Relaxed surfaces of Zn2SnSiAs4 (I-4)

Miller indices refer to the conventional cell with roughly a = 5.7 Å, c = 11.4 Å. A slab's termination, or an adsorbate's site, needn't be the most stable one. Unless it was free, the lattice is the bulk crystal's, which may come from another functional.

A (110) slab (12 As, 3 Si, 3 Sn and 6 Zn atoms), relaxed in r2SCAN with the first 8 atoms held:
24
Lattice="6.9766 0 0 -2.2661 6.5983 0 0 0 24.5782" pbc="T T F"
As 4.819 4.155 11.194
Zn 0 0 11.257
As 2.346 0.691 11.32
Sn 2.355 3.299 11.257
As 5.713 0.825 13.183
Si 3.488 0 13.284
Zn -1.133 3.299 13.284
As 1.165 4.227 13.385
As 2.617 0.736 6.84
As 4.837 3.925 7.183
Sn -1.867 6.479 7.625
Zn 2.622 2.975 7.668
Zn 3.379 0.03 9.131
As 1.085 4.134 9.127
Si 5.835 3.295 9.215
As 5.718 0.918 9.313
As 2.457 0.879 15.218
Sn -2.251 6.57 15.328
Zn 2.232 3.328 15.44
As 4.641 3.958 15.379
Si -0.754 3.108 16.857
Zn 1.529 6.312 16.887
As 5.926 0.881 17.548
As 1.193 3.995 17.618

A (100) slab (16 As, 4 Si, 4 Sn and 8 Zn atoms), relaxed in r2SCAN:
32
Lattice="5.7326 0 0 0 11.3563 0 0 0 25.9775" pbc="T T F"
As 0.969 10.689 7.166
As 5.136 1.285 7.308
Sn 2.976 0.221 8.676
Si 0.378 2.896 8.921
Zn 0.374 9.081 8.915
Zn 2.102 4.686 8.999
As 1.551 7.11 9.907
As 4.293 4.063 9.966
As 4.221 9.835 10.216
As 1.501 1.491 10.421
Sn 5.654 5.701 11.49
Si 2.802 8.443 11.491
Zn 0.015 11.281 11.533
Zn 3.007 2.863 11.709
As 1.431 9.837 12.883
As 4.511 1.466 13.011
As 4.088 7.144 12.966
As 1.435 4.159 13.094
Zn 5.592 8.541 14.269
Zn 2.852 5.603 14.445
Sn 2.945 0.023 14.488
Si 0.064 2.765 14.486
As 1.366 7.169 15.557
As 4.378 4.157 15.761
As 4.305 9.741 16.011
As 1.316 1.431 16.071
Zn 0.764 10.364 16.978
Zn 2.492 3.403 17.062
Si 2.489 8.574 17.057
Sn 5.623 5.899 17.301
As 3.463 6.963 18.67
As 1.897 5.011 18.811

A (121) slab (20 As, 5 Si, 5 Sn and 10 Zn atoms), relaxed in r2SCAN with the first 15 atoms held:
40
Lattice="6.9766 0 0 0.0891 10.6954 0 0 0 26.5645" pbc="T T F"
As 2.364 8.515 11.095
Si 3.488 2.304 11.516
As 1.264 1.58 11.922
Sn 2.355 6.126 12.142
As 6.868 5.358 12.524
Zn 1.222 9.947 12.767
As 5.901 9.05 13.025
Zn 6.977 3.073 13.392
As 4.63 2.409 13.595
Si 5.844 6.894 14.017
As 3.619 6.169 14.423
Sn 4.621 0.02 14.642
As 2.247 9.947 15.025
Zn 3.488 3.841 15.268
As 1.19 2.944 15.526
Sn 4.908 6.734 7.114
As 2.261 6.936 7.404
As 1.05 10.422 7.822
As 6.787 3.906 8.315
Zn 3.059 0.35 8.587
Zn 1.932 4.891 8.701
Si 1.233 8.322 8.995
As 5.959 7.667 9.363
Sn 0.123 1.652 9.507
As 4.696 0.762 10.194
Zn 5.959 5.289 10.176
As 3.582 4.454 10.5
Zn 4.717 9.071 10.87
Zn 2.478 7.693 16.006
As 0.075 7.024 16.104
Si 1.136 0.865 16.613
As 5.933 10.643 17.012
Sn 0.142 4.628 17.124
Zn 5.37 8.191 17.4
As 4.734 3.746 17.458
Zn 4.224 1.45 17.98
Si 3.306 5.242 18.381
As 3.272 7.521 18.426
As 1.978 1.424 18.832
As 1.556 3.913 19.271

A (101) slab (24 As, 6 Si, 6 Sn and 12 Zn atoms), relaxed in r2SCAN with the first 22 atoms held:
48
Lattice="6.9766 0 0 -2.2661 10.4529 0 0 0 29.6327" pbc="T T F"
As 2.275 0.576 11.474
As 4.63 5.802 11.474
Zn 1.133 2.633 12.258
Zn 3.488 7.86 12.258
As 5.812 1.97 12.913
As 1.19 7.196 12.913
Sn 4.621 4.205 13.537
Sn 0 9.432 13.537
As 2.158 3.714 14.24
As 4.513 8.941 14.24
Si 5.754 0.551 14.816
Si 1.133 5.777 14.816
As 3.53 0.108 15.519
As -1.091 5.335 15.519
Zn 2.266 2.123 16.096
Zn 4.621 7.349 16.096
As -0.08 1.637 16.592
As 2.275 6.864 16.592
Zn 5.754 3.695 17.375
Zn 1.133 8.921 17.375
As 3.457 3.031 18.031
As -1.165 8.257 18.031
As 0.961 0.706 7.673
Sn 0.156 3.376 7.917
As 3.825 6.225 7.936
Zn 3.014 1.674 8.129
As -0.37 7.766 8.925
Sn 2.226 7.965 8.907
As 4.758 2.81 9.174
Si 3.466 4.727 9.729
Si -1.167 9.915 9.679
As 1.237 4.171 10.308
As 3.573 9.563 10.453
Zn 0.031 6.233 10.902
Zn 4.598 1.142 10.961
Sn 6.854 0.029 18.644
Sn 2.336 5.282 18.692
As -0.156 4.803 19.306
As 2.133 10.033 19.434
Si 3.438 1.754 20.01
Si -1.217 6.832 19.969
As 1.145 1.292 20.626
As 3.608 6.209 20.784
Zn -0.583 3.054 20.903
Zn 1.971 8.056 20.878
Zn -0.743 9.634 21.588
As 4.229 2.931 21.84
As -0.122 7.45 21.978

A (102) slab (24 As, 6 Si, 6 Sn and 12 Zn atoms), relaxed in r2SCAN with the first 16 atoms held:
48
Lattice="5.7326 0 0 0 16.1375 0 0 0 24.5913" pbc="T T F"
As 1.407 5.995 11.174
Zn 0 3.957 11.319
Zn 0 7.992 11.319
Si 0 12.026 11.319
As 1.46 13.899 11.338
Sn 0 16.06 11.319
As 1.549 2.021 11.363
As 1.317 10.052 11.4
As 4.273 12.027 13.191
Si 2.866 1.921 13.336
Sn 2.866 5.955 13.336
Zn 2.866 9.99 13.336
Zn 2.866 14.024 13.336
As 4.326 3.793 13.355
As 4.416 8.053 13.38
As 4.183 16.085 13.417
As 1.561 10.073 6.919
As 1.503 1.755 7.079
As 1.559 14.196 7.073
As 1.754 6.057 7.21
Zn 0.405 8.101 7.709
Zn 0.466 12.081 7.685
Sn 0.342 3.959 7.77
Si 0.402 15.973 7.808
Zn 2.83 1.943 9.235
Sn 2.784 10.047 9.189
Zn 2.82 14.014 9.25
As 4.241 16.073 9.162
Si 2.869 6.037 9.294
As 4.306 7.898 9.316
As 4.405 12.126 9.342
As 4.124 4.008 9.426
As 1.395 1.979 15.207
Si 5.68 7.943 15.434
As 1.465 9.786 15.359
Sn 5.726 11.917 15.378
As 1.455 14.103 15.358
Zn 5.729 16.096 15.367
Zn 5.61 3.969 15.483
As 1.311 5.979 15.468
Si 3.224 13.987 16.807
Zn 3.304 5.984 16.931
Zn 3.269 9.87 16.947
Sn 3.31 1.95 16.965
As 4.616 7.954 17.489
As 4.25 12.069 17.568
As 4.444 15.803 17.559
As 4.52 4.004 17.736

A (211) slab (20 As, 5 Si, 5 Sn and 10 Zn atoms), relaxed in r2SCAN with the first 14 atoms held:
40
Lattice="6.9766 0 0 -0.0891 10.6954 0 0 0 26.3779" pbc="T T F"
Zn 5.754 5.338 11.11
As 6.968 0.901 11.415
Zn 4.621 1.517 11.736
As 5.623 7.59 12.142
Si 3.399 8.391 12.361
As 4.73 3.754 12.72
Sn 2.266 4.57 12.986
As 3.342 10.624 13.166
Zn 1.133 0.749 13.611
As 2.257 7.007 13.916
Zn 6.888 7.623 14.236
As 1.002 3 14.642
Si 5.754 3.802 14.862
As 0.019 9.86 15.221
As 0.759 5.402 7.279
Sn 4.503 3.053 7.494
As 0.304 2.931 7.639
As 5.868 8.965 8.036
Si 5.954 6.592 8.145
As 4.375 5.247 9.044
Zn 3.765 9.868 9.049
Zn 2.121 6.048 9.262
As 3.455 1.534 9.558
Si 1.179 2.313 9.812
As 2.337 8.279 10.243
Sn 6.878 9.19 10.452
As 1.048 4.468 10.765
Sn 4.54 10.684 15.441
As 5.634 6.024 15.73
Zn 3.252 6.698 16.145
As 4.489 2.461 16.376
Zn 2.05 3.087 16.885
As 3.179 9.076 17.016
Si 1.025 10.05 17.406
Sn 0.336 6.305 17.693
Zn 6.328 1.998 17.755
As 2.541 5.204 18.028
Zn 4.957 8.974 18.496
As 1.388 1.354 18.597
As 0.189 8.543 19.09

A (101) slab (24 As, 6 Si, 6 Sn and 12 Zn atoms), relaxed in r2SCAN with the first 24 atoms held:
48
Lattice="6.9766 0 0 -2.2661 10.4529 0 0 0 30.1289" pbc="T T F"
As 1.264 4.274 11.681
As 3.619 9.5 11.681
Zn 4.621 1.061 12.258
Zn 0 6.288 12.258
As 2.275 0.576 12.754
As 4.63 5.802 12.754
Zn 1.133 2.633 13.537
Zn 3.488 7.86 13.537
As 5.812 1.97 14.193
As 1.19 7.196 14.193
Sn 4.621 4.205 14.816
Sn 0 9.432 14.816
As 2.158 3.714 15.52
As 4.513 8.941 15.52
Si 5.754 0.551 16.096
Si 1.133 5.777 16.096
As 3.53 0.108 16.799
As -1.091 5.335 16.799
Zn 2.266 2.123 17.375
Zn 4.621 7.349 17.375
As -0.08 1.637 17.871
As 2.275 6.864 17.871
Zn 5.754 3.695 18.655
Zn 1.133 8.921 18.655
As 2.166 9.81 7.41
Zn 6.513 0.158 7.946
Zn 3.68 1.198 8.824
As 3.367 5.903 8.922
As 1.226 1.184 9.163
Zn -1.303 6.414 9.202
Sn -0.005 3.672 9.451
Sn 2.484 8.339 9.583
As 4.655 2.728 10.438
As -0.003 7.994 10.428
Si 3.45 4.708 10.987
Si -1.166 10.033 10.976
As -1.146 8.252 19.179
As 3.374 3.059 19.405
Sn -2.255 10.449 19.86
Sn 2.059 5.322 20.061
As 2.318 9.928 20.619
Si 3.125 1.207 20.761
As -0.376 4.788 20.845
Si -1.351 6.979 21.135
As 3.493 6.317 22.035
As 1.358 0.432 22.12
Zn 1.842 8.064 22.11
As -0.424 8.486 22.828
